Relaxed surfaces of Cu3Ga3Mg4Hg4Te14 (C222)

Miller indices refer to the conventional cell with roughly a = 6.3 Å, b = 44.7 Å, c = 6.3 Å. A slab's termination, or an adsorbate's site, needn't be the most stable one. Unless it was free, the lattice is the bulk crystal's, which may come from another functional.

A (010) slab (3 Cu, 3 Ga, 4 Hg, 4 Mg and 14 Te atoms), relaxed in r2SCAN with the first 18 atoms held:
28
Lattice="6.2775 0 0 0 6.2775 0 0 0 36.573" pbc="T T F"
Te 1.617 1.602 12.377
Te 4.661 4.676 12.377
Ga 0 0 13.759
Cu 3.139 3.139 13.83
Te 4.704 1.577 15.232
Te 1.573 4.701 15.232
Mg 3.139 0 16.909
Mg 0 3.139 16.913
Te 1.556 1.555 18.59
Te 4.721 4.723 18.59
Cu 0 0 20.028
Ga 3.139 3.139 20.028
Te 4.721 1.555 21.466
Te 1.556 4.723 21.466
Mg 3.139 0 23.147
Mg 0 3.139 23.143
Te 1.573 1.577 24.824
Te 4.704 4.701 24.824
Hg 0 0 8.623
Te 4.43 1.858 8.816
Te 1.847 4.419 8.816
Hg 3.139 0 10.589
Hg 0 3.139 10.62
Ga 0 0 26.275
Cu 3.139 3.139 26.34
Te 4.459 1.293 27.784
Te 1.819 4.984 27.784
Hg 0 3.139 28.137

A (010) slab (6 Cu, 6 Ga, 8 Hg, 8 Mg and 28 Te atoms), relaxed in r2SCAN:
56
Lattice="6.2775 0 0 0 12.555 0 0 0 36.6185" pbc="T T F"
Hg 0 3.139 7.164
Te 4.098 8.41 7.277
Te 2.179 10.423 7.277
Hg 0 9.416 8.894
Hg 3.528 6.697 9.444
Hg 2.749 12.136 9.444
Te 1.43 1.728 10.469
Te 4.847 4.549 10.469
Te 1.448 7.906 10.818
Te 4.83 10.926 10.818
Cu 3.139 3.139 11.876
Ga 0.099 0.146 12.102
Ga 6.178 6.131 12.102
Cu 3.139 9.416 12.173
Te 4.67 1.651 13.466
Te 1.607 4.627 13.466
Te 4.666 7.796 13.558
Te 1.612 11.037 13.558
Mg 3.195 0.049 15.209
Mg 0 3.139 15.187
Mg 3.082 6.229 15.209
Mg 0 9.416 15.165
Te 1.563 1.562 16.877
Te 4.715 4.715 16.877
Te 1.536 7.832 16.867
Te 4.742 11 16.867
Cu 0.015 0 18.309
Ga 3.139 3.139 18.328
Cu 6.262 6.277 18.309
Ga 3.139 9.416 18.29
Te 4.715 7.84 19.742
Te 1.563 10.992 19.742
Te 4.742 1.555 19.751
Te 1.536 4.723 19.751
Mg 3.082 6.326 21.409
Mg 0 9.416 21.432
Mg 3.195 12.506 21.409
Mg 0 3.139 21.454
Te 1.612 1.518 23.06
Te 4.666 4.759 23.06
Te 1.607 7.928 23.153
Te 4.67 10.904 23.153
Cu 3.139 3.139 24.446
Ga 6.178 6.424 24.516
Ga 0.099 12.409 24.516
Cu 3.139 9.416 24.742
Te 4.83 1.629 25.8
Te 1.448 4.649 25.8
Te 4.847 8.006 26.149
Te 1.43 10.827 26.149
Hg 2.749 0.419 27.174
Hg 3.528 5.858 27.174
Hg 0 3.139 27.725
Te 2.179 2.132 29.342
Te 4.098 4.145 29.342
Hg 0 9.416 29.455

A (010) slab (3 Cu, 3 Ga, 4 Hg, 4 Mg and 14 Te atoms), relaxed in r2SCAN with the first 16 atoms held:
28
Lattice="6.2775 0 0 0 6.2775 0 0 0 34.8849" pbc="T T F"
Mg 3.139 0 11.692
Mg 0 3.139 11.697
Te 1.556 1.555 13.373
Te 4.721 4.723 13.373
Cu 0 0 14.811
Ga 3.139 3.139 14.811
Te 4.721 1.555 16.249
Te 1.556 4.723 16.249
Mg 3.139 0 17.93
Mg 0 3.139 17.926
Te 1.573 1.577 19.607
Te 4.704 4.701 19.607
Cu 3.139 3.139 21.01
Ga 0 0 21.08
Te 4.661 1.602 22.462
Te 1.617 4.676 22.462
Te 2.142 1.039 7.111
Te 4.136 5.238 7.111
Ga 0 0 8.546
Cu 3.139 3.139 8.512
Te 4.751 1.661 10.008
Te 1.527 4.617 10.008
Hg 3.139 0 24.246
Hg 0 3.139 24.215
Te 1.848 1.859 26.019
Te 4.429 4.418 26.019
Hg 0 0 26.215
Hg 3.139 3.139 29.507

A (101) slab (15 Cu, 15 Ga, 20 Hg, 20 Mg and 70 Te atoms), relaxed in r2SCAN:
140
Lattice="8.8777 0 0 0 44.597 0 0 0 23.3105" pbc="T T F"
Te 4.439 4.942 6.841
Te 4.442 11.139 6.913
Te 8.873 11.23 6.856
Te 4.465 29.894 6.94
Te 8.855 29.866 6.907
Te 0.003 43.315 6.855
Te 0.011 17.469 7.027
Te 4.426 17.477 7.026
Te 0.008 23.707 7.029
Te 4.431 23.709 7.031
Te 4.411 37.012 7.027
Te 0.051 36.923 7.241
Te 0 4.836 7.278
Te 4.445 43.168 7.314
Hg 2.162 9.778 7.743
Hg 6.714 9.76 7.735
Ga 2.226 28.852 7.741
Mg 2.38 3.565 7.808
Mg 6.498 3.564 7.805
Ga 2.22 16.373 7.839
Cu 6.655 16.484 7.82
Ga 6.658 22.644 7.816
Cu 2.22 22.69 7.843
Cu 6.658 28.856 7.757
Hg 6.56 35.546 7.772
Mg 2.046 41.927 7.839
Mg 6.842 41.925 7.845
Hg 2.384 35.423 7.85
Cu 4.44 5.95 9.214
Hg 4.477 12.68 9.238
Hg 8.845 12.711 9.243
Hg 4.425 31.539 9.246
Cu 0 44.293 9.239
Mg 4.451 19.013 9.346
Mg 8.865 19.012 9.343
Mg 0.016 25.26 9.34
Mg 4.425 25.263 9.342
Hg 8.748 31.382 9.272
Cu 4.439 38.175 9.322
Te 2.162 1.351 9.439
Te 6.72 1.354 9.439
Te 2.316 7.584 9.422
Te 6.562 7.586 9.434
Te 6.65 14.514 9.415
Te 2.139 33.205 9.436
Te 6.644 33.291 9.371
Te 2.255 39.689 9.438
Te 6.636 39.676 9.429
Ga -0.001 6.264 9.48
Te 2.219 20.706 9.457
Te 2.219 26.976 9.531
Te 6.661 26.951 9.457
Ga 0.013 38.234 9.5
Ga 4.442 44.582 9.518
Te 2.228 14.455 9.575
Te 6.659 20.721 9.55
Te 4.437 36.805 11.546
Te 4.438 4.762 11.575
Te 0.013 11.12 11.644
Te 4.424 29.885 11.629
Te 8.873 43.076 11.562
Mg 2.219 3.043 11.655
Mg 6.658 3.046 11.655
Te 0.001 4.762 11.736
Hg 2.219 9.356 11.655
Hg 6.658 9.388 11.655
Te 4.426 11.12 11.667
Ga 6.658 15.894 11.655
Cu 2.219 16.007 11.655
Te 4.447 17.409 11.656
Te 8.87 17.409 11.654
Ga 2.219 22.153 11.655
Cu 6.658 22.279 11.655
Te 0.014 23.668 11.655
Te 4.425 23.668 11.655
Ga 6.658 28.411 11.655
Cu 2.219 28.494 11.655
Te 0.015 29.885 11.682
Hg 2.219 35.002 11.655
Hg 6.658 35.005 11.655
Mg 6.658 41.35 11.655
Mg 2.219 41.369 11.655
Te 4.444 43.076 11.748
Te 0.002 36.805 11.764
Te 2.211 14.455 13.736
Ga 4.439 6.264 13.83
Te 6.658 20.721 13.76
Te 2.22 26.976 13.779
Ga 4.426 38.234 13.811
Ga 8.874 44.582 13.792
Te 2.277 1.351 13.871
Te 6.597 1.354 13.871
Te 2.123 7.584 13.889
Te 6.755 7.586 13.876
Te 6.667 14.514 13.895
Te 2.22 20.706 13.854
Te 6.655 26.951 13.854
Te 2.3 33.205 13.875
Te 6.673 33.291 13.939
Te 2.184 39.689 13.872
Te 6.68 39.676 13.881
Mg 4.451 19.012 13.968
Mg 8.865 19.013 13.965
Mg 0.014 25.263 13.968
Mg 4.423 25.26 13.971
Hg 4.569 31.382 14.039
Cu -0.001 38.175 13.989
Cu 8.876 5.95 14.096
Hg 4.472 12.711 14.068
Hg 8.84 12.68 14.073
Hg 0.014 31.539 14.065
Cu 4.438 44.293 14.072
Mg 2.058 3.565 15.503
Mg 6.819 3.564 15.505
Ga 2.218 16.373 15.471
Cu 6.662 16.484 15.49
Ga 6.658 22.644 15.495
Cu 2.219 22.69 15.468
Hg 2.055 35.423 15.46
Hg 6.757 35.546 15.539
Mg 2.393 41.927 15.471
Mg 6.474 41.925 15.466
Hg 2.277 9.778 15.567
Hg 6.603 9.76 15.576
Ga 2.213 28.852 15.57
Cu 6.658 28.856 15.554
Te 4.439 4.836 16.032
Te 8.872 43.168 15.997
Te 4.387 36.923 16.069
Te 0.013 17.477 16.284
Te 4.428 17.469 16.283
Te 0.008 23.709 16.28
Te 4.431 23.707 16.282
Te 0.028 37.012 16.284
Te 8.875 11.139 16.397
Te 4.461 29.866 16.403
Te 8.851 29.894 16.371
Te 0 4.942 16.469
Te 4.444 11.23 16.454
Te 4.435 43.315 16.455

A (170) slab (9 Cu, 9 Ga, 12 Hg, 12 Mg and 42 Te atoms), relaxed in r2SCAN with the first 28 atoms held:
84
Lattice="6.2775 0 0 0 31.3042 0 0 0 25.9376" pbc="T T F"
Te 1.602 1.716 11.632
Hg 0 4.051 11.796
Te 1.555 24.146 11.785
Mg 0 26.454 11.838
Ga 0 30.901 11.813
Te 1.593 6.377 11.885
Te 1.577 15.311 11.869
Mg 0 17.605 11.931
Cu 0 22.029 11.885
Te 1.577 28.748 11.9
Hg 0 8.703 11.973
Ga 0 13.158 11.956
Te 1.555 19.913 11.984
Te 1.602 11.039 12.138
Te 4.676 30.751 13.935
Hg 3.139 1.816 14
Te 4.723 21.961 14.002
Cu 3.139 28.648 13.999
Te 4.685 4.174 14.12
Te 4.701 13.103 14.111
Ga 3.139 19.826 14.12
Mg 3.139 24.248 14.071
Te 4.701 26.55 14.13
Hg 3.139 6.533 14.241
Cu 3.139 11.005 14.242
Mg 3.139 15.405 14.17
Te 4.723 17.692 14.239
Te 4.676 8.902 14.306
Te 1.48 6.136 7.085
Te 1.747 10.896 7.06
Te 1.604 28.565 7.114
Te 1.728 1.939 7.201
Te 1.569 19.679 7.337
Te 1.824 15.472 7.413
Te 1.838 24.327 7.355
Hg 0.388 8.608 7.86
Mg 0.463 30.857 7.91
Ga 0.359 3.951 7.954
Hg 0.435 13.117 8.036
Cu 0.533 26.449 8.01
Ga 0.466 17.504 8.146
Mg 0.437 22.144 8.083
Cu 3.014 1.659 9.456
Te 4.575 3.817 9.491
Hg 3.096 6.228 9.481
Te 4.747 26.399 9.524
Mg 3.006 28.602 9.454
Hg 2.911 10.946 9.634
Ga 3.119 24.325 9.622
Te 4.595 8.636 9.678
Cu 3.062 15.339 9.699
Te 4.662 17.451 9.668
Mg 3.141 19.832 9.68
Te 4.642 30.94 9.672
Te 4.661 22.11 9.828
Te 4.646 13.27 9.855
Te 1.575 28.637 16.06
Te 1.497 19.792 16.221
Te 1.484 1.922 16.303
Te 1.497 10.886 16.256
Ga 0.039 26.469 16.292
Mg 0.016 13.206 16.436
Te 1.508 15.582 16.419
Cu 6.189 17.734 16.419
Te 1.614 24.322 16.364
Te 1.537 6.543 16.544
Ga 6.254 8.65 16.46
Mg 6.146 22.157 16.467
Hg 6.125 30.88 16.467
Hg 6.082 4.179 16.698
Ga 3.596 15.533 17.949
Cu 3.691 24.252 17.857
Mg 3.577 10.883 17.985
Mg 3.575 19.906 18.007
Hg 3.593 28.625 17.971
Cu 3.556 6.588 18.06
Hg 3.547 2.034 18.22
Te 4.999 26.316 18.53
Te 4.932 8.658 18.703
Te 4.687 13.328 18.739
Te 4.914 17.563 18.686
Te 4.76 22.149 18.809
Te 4.784 30.953 18.912
Te 4.568 4.48 18.978
